Relaxed structures: P63mc CuI(11-20) on P3221 SiO2(01-11)

2 cells of CuI(11-20) on 3 of SiO2(01-11), with [1-10-1] along [10-1-1]; the film is strained by +0.1% and −1.8% in the plane and +0.9% along its normal. The learned potential PET-MAD placed the film on the substrate, for up to three pairs of terminations. DFT then relaxed up to 6 Å on each side of the interface, with the rest of the substrate held and the rest of the film rigid, and the same atoms of each slab alone.

The interface (36 Cu, 36 I, 108 O and 54 Si atoms), relaxed in r2SCAN+rVV10:
234
Lattice="7.311 6.8404 0 -7.311 6.8404 0 0 0 51.2" pbc="T T F"
O -1.329 5.478 6.727
O 3.545 5.478 6.727
O 1.108 12.318 6.727
O -3.066 3.472 7.526
O 1.808 3.472 7.526
O -0.629 10.313 7.526
Si -2.143 4.816 7.841
Si 2.731 4.816 7.841
Si 0.294 11.656 7.841
O -0.113 1.616 7.991
O -2.55 8.456 7.991
O 2.324 8.456 7.991
Si 1.31 2.265 8.411
Si -1.127 9.106 8.411
Si 3.747 9.106 8.411
O -5.008 7.83 8.54
O -0.134 7.83 8.54
O 4.74 7.83 8.54
O -3.228 5.864 8.63
O 1.646 5.864 8.63
O -0.791 12.705 8.63
Si -3.504 7.403 8.696
Si 1.37 7.403 8.696
Si 6.244 7.403 8.696
O -1.294 4.306 9.199
O 3.58 4.306 9.199
O 1.143 11.146 9.199
O 1.1 2.708 9.972
O -1.337 9.549 9.972
O 3.537 9.549 9.972
O -0.722 0.84 10.642
O -3.159 7.68 10.642
O 1.715 7.68 10.642
Si -1.28 4.703 10.73
Si 3.594 4.703 10.73
Si 1.157 11.543 10.73
O -5.162 5.973 11.014
O -0.288 5.973 11.014
O 4.586 5.973 11.014
Si 0.173 2.236 11.164
Si -2.264 9.077 11.164
Si 2.61 9.077 11.164
O -2.695 5.136 11.365
O 2.179 5.136 11.365
O -0.258 11.976 11.365
O -0.857 3.386 11.593
Si -3.714 6.329 11.584
Si 1.16 6.329 11.584
Si 6.034 6.329 11.584
O -3.294 10.226 11.593
O 1.58 10.226 11.593
O 1.107 1.922 12.42
O -1.33 8.762 12.42
O 3.544 8.762 12.42
O -3.767 6.646 13.16
O 1.107 6.646 13.16
O 5.981 6.646 13.16
Si 1.132 2.183 14.015
Si -1.305 9.024 14.015
Si 3.569 9.024 14.015
O -0.762 5.115 14.163
O 4.112 5.115 14.163
O 1.675 11.955 14.163
O -2.782 3.445 14.336
O 2.092 3.444 14.336
O -0.345 10.285 14.336
Si -4.701 6.402 14.451
Si 0.173 6.402 14.451
Si 5.047 6.402 14.451
O -0.345 2.519 14.566
O -2.782 9.36 14.566
O 2.092 9.36 14.566
O -5.636 7.689 14.738
O -0.762 7.689 14.738
O 4.112 7.689 14.738
Si -1.305 3.78 14.886
Si 3.569 3.78 14.886
Si 1.132 10.621 14.886
O -3.767 6.158 15.741
O 1.107 6.158 15.741
O 5.981 6.158 15.741
O -1.33 4.042 16.482
O 3.544 4.042 16.482
O 1.107 10.882 16.482
Si -3.742 6.419 17.337
Si 1.132 6.419 17.337
Si 6.006 6.419 17.337
O 1.675 2.51 17.485
O -0.762 9.351 17.485
O 4.112 9.351 17.485
O -0.345 0.84 17.657
O -2.782 7.68 17.657
O 2.092 7.68 17.657
Si -2.264 3.797 17.772
Si 2.61 3.797 17.772
Si 0.173 10.638 17.772
O -5.219 6.755 17.887
O -0.345 6.755 17.887
O 4.529 6.755 17.887
O -3.199 5.085 18.059
O 1.675 5.085 18.059
O -0.762 11.925 18.059
Si 1.132 1.176 18.208
Si -1.305 8.016 18.208
Si 3.569 8.016 18.208
O -1.33 3.553 19.063
O 3.544 3.553 19.063
O 1.107 10.393 19.063
O 1.107 1.437 19.803
O -1.33 8.277 19.803
O 3.544 8.277 19.803
Si 3.563 3.837 20.66
Si -1.314 3.854 20.657
O -3.255 6.785 20.709
Si 1.127 10.663 20.66
O 6.527 6.727 20.797
O -0.304 5.107 20.924
O -5.271 5.118 20.954
O 4.521 5.093 20.984
Si 0.135 1.188 21.05
O -2.831 4.208 21.074
O 1.78 6.763 21.089
Si -2.314 8.045 21.06
O 2.092 4.148 21.233
Si 2.709 8.09 21.2
O -0.366 10.963 21.193
O -0.809 2.467 21.319
O -3.213 9.343 21.379
O 1.718 9.354 21.389
Si -3.781 5.457 21.47
Si -1.306 12.236 21.549
Si 1.135 5.386 21.619
O -6.162 7.807 22.269
O -1.445 7.786 22.389
O 3.646 7.998 22.536
O -3.76 5.758 23.048
O 6.006 5.639 23.136
O 0.952 5.448 23.25
O -1.309 4.135 23.281
Si 1.138 1.183 23.856
Si -1.336 8.045 23.975
O 4.006 4.248 24.105
Si -0.385 5.197 24.129
O 1.848 10.943 24.089
O 2.125 2.424 24.198
Si 3.671 8.06 24.179
O -0.201 9.164 24.196
O -0.351 1.658 24.283
Si -4.599 5.484 24.423
Si -1.248 2.976 24.452
Si 5.176 5.355 24.514
O -5.735 6.661 24.543
O -0.977 6.599 24.599
O 2.177 8.383 24.737
O -2.7 8.549 24.695
O 4.575 9.31 24.726
O 4.288 6.708 24.796
Si -3.782 9.734 24.791
Si 1.187 9.681 24.842
O -0.387 4.085 25.403
O -3.684 5.441 25.694
O -1.269 11.61 25.69
Cu 0.301 11.099 26.575
I 2.829 3.389 27.204
Cu 0.329 4.294 27.369
Cu -4.21 6.017 27.429
I 0.191 6.851 27.435
I -6.777 6.884 27.558
I 2.39 10.063 27.663
Cu 1.769 7.952 29.067
I -1.037 3.474 29.37
Cu -3.462 4.519 29.411
I 4.042 6.843 29.45
I -0.954 10.38 29.446
Cu -0.804 0.902 29.507
Cu 3.949 4.287 29.53
I -3.278 7.059 29.55
Cu -0.758 7.839 29.592
Cu 0.129 4.313 31.52
Cu 2.703 7.79 31.456
I 2.607 3.529 31.568
Cu -4.675 7.791 31.582
I 2.689 10.385 31.583
Cu 0.212 11.185 31.578
I -7.077 6.921 31.701
I 0.275 6.892 31.726
Cu -1.031 0.978 33.725
I -1.023 3.553 33.723
Cu -3.469 4.398 33.724
Cu 3.842 4.398 33.724
I -3.473 6.973 33.725
I 3.838 6.973 33.725
Cu -1.031 7.818 33.725
I -1.023 10.393 33.723
I 2.633 3.553 35.85
Cu 0.186 4.398 35.85
I 2.632 10.393 35.85
Cu 0.186 11.238 35.85
I -7.129 6.973 35.852
I 0.183 6.973 35.852
Cu -4.686 7.818 35.852
Cu 2.625 7.818 35.852
Cu -1.031 0.978 37.978
I -1.023 3.553 37.976
Cu -3.469 4.398 37.976
Cu 3.842 4.398 37.976
I -3.473 6.973 37.978
I 3.838 6.973 37.978
Cu -1.031 7.818 37.978
I -1.023 10.393 37.976
I -7.098 6.9 40.046
I 0.213 6.9 40.046
I 2.617 3.48 40.055
I 2.617 10.32 40.055
Cu 0.191 4.324 40.208
Cu -4.674 7.745 40.236
Cu 2.637 7.745 40.236
Cu 0.191 11.164 40.208
I -1.16 3.405 42.167
I -3.296 6.819 42.165
I 4.016 6.819 42.165
I -1.16 10.245 42.167
Cu -0.612 0.909 42.347
Cu -0.612 7.75 42.347
Cu -3.858 4.326 42.357
Cu 3.453 4.326 42.357
Cu -5.366 7.881 43.236
Cu 1.945 7.881 43.236
Cu 0.896 4.458 43.277
Cu 0.896 11.298 43.277
I 2.708 3.18 44.475
I 0.143 6.614 44.468
I 2.708 10.02 44.475
I 0.143 13.454 44.468

The strained slab of P63mc CuI(11-20) alone (36 Cu and 36 I atoms), relaxed in r2SCAN+rVV10:
72
Lattice="7.311 6.8404 0 -7.311 6.8404 0 0 0 30.72" pbc="T T F"
I 2.693 3.217 6.736
I 0.116 6.638 6.742
I 2.695 10.057 6.734
I 0.11 13.488 6.739
Cu 0.874 4.478 7.927
Cu -5.388 7.911 7.95
Cu 1.929 7.916 7.942
Cu 0.868 11.325 7.906
Cu -0.647 0.929 8.866
Cu -3.866 4.349 8.857
Cu 3.436 4.354 8.859
Cu -0.642 7.775 8.864
I -1.176 3.429 9.045
I -3.331 6.849 9.048
I 3.976 6.851 9.047
I -1.172 10.275 9.042
Cu 0.168 4.349 11.009
Cu -4.694 7.767 10.994
Cu 2.617 7.77 10.995
Cu 0.165 11.187 11.013
I 2.595 3.503 11.154
I -7.122 6.924 11.162
I 0.189 6.926 11.162
I 2.594 10.346 11.153
Cu -1.051 0.997 13.237
I -1.044 3.571 13.235
Cu -3.49 4.417 13.235
Cu 3.821 4.417 13.235
I -3.494 6.992 13.237
I 3.817 6.992 13.237
Cu -1.051 7.837 13.237
I -1.044 10.412 13.235
I 0.162 0.151 15.363
I 2.612 3.571 15.361
Cu 0.166 4.417 15.361
I 0.162 6.992 15.363
Cu -4.707 7.837 15.363
Cu 2.604 7.837 15.363
I 2.612 10.412 15.361
Cu 0.165 11.257 15.361
Cu -1.051 0.997 17.489
I -1.044 3.571 17.487
Cu -3.49 4.417 17.488
Cu 3.821 4.417 17.488
I -3.494 6.992 17.489
I 3.817 6.992 17.489
Cu -1.051 7.837 17.489
I -1.044 10.412 17.487
I 2.597 3.499 19.567
I -7.119 6.919 19.558
I 0.192 6.919 19.558
I 2.597 10.339 19.567
Cu 0.17 4.343 19.72
Cu -4.695 7.764 19.747
Cu 2.616 7.764 19.747
Cu 0.17 11.183 19.72
I -1.181 3.424 21.679
I -3.316 6.838 21.676
I 3.995 6.837 21.676
I -1.181 10.264 21.679
Cu -0.632 0.928 21.859
Cu -3.879 4.345 21.869
Cu 3.432 4.345 21.869
Cu -0.632 7.769 21.859
Cu -5.386 7.9 22.748
Cu 1.925 7.9 22.748
Cu 0.875 4.476 22.788
Cu 0.875 11.317 22.788
I 2.687 3.198 23.986
I 0.122 6.632 23.979
I 2.687 10.039 23.986
I 0.122 13.473 23.979
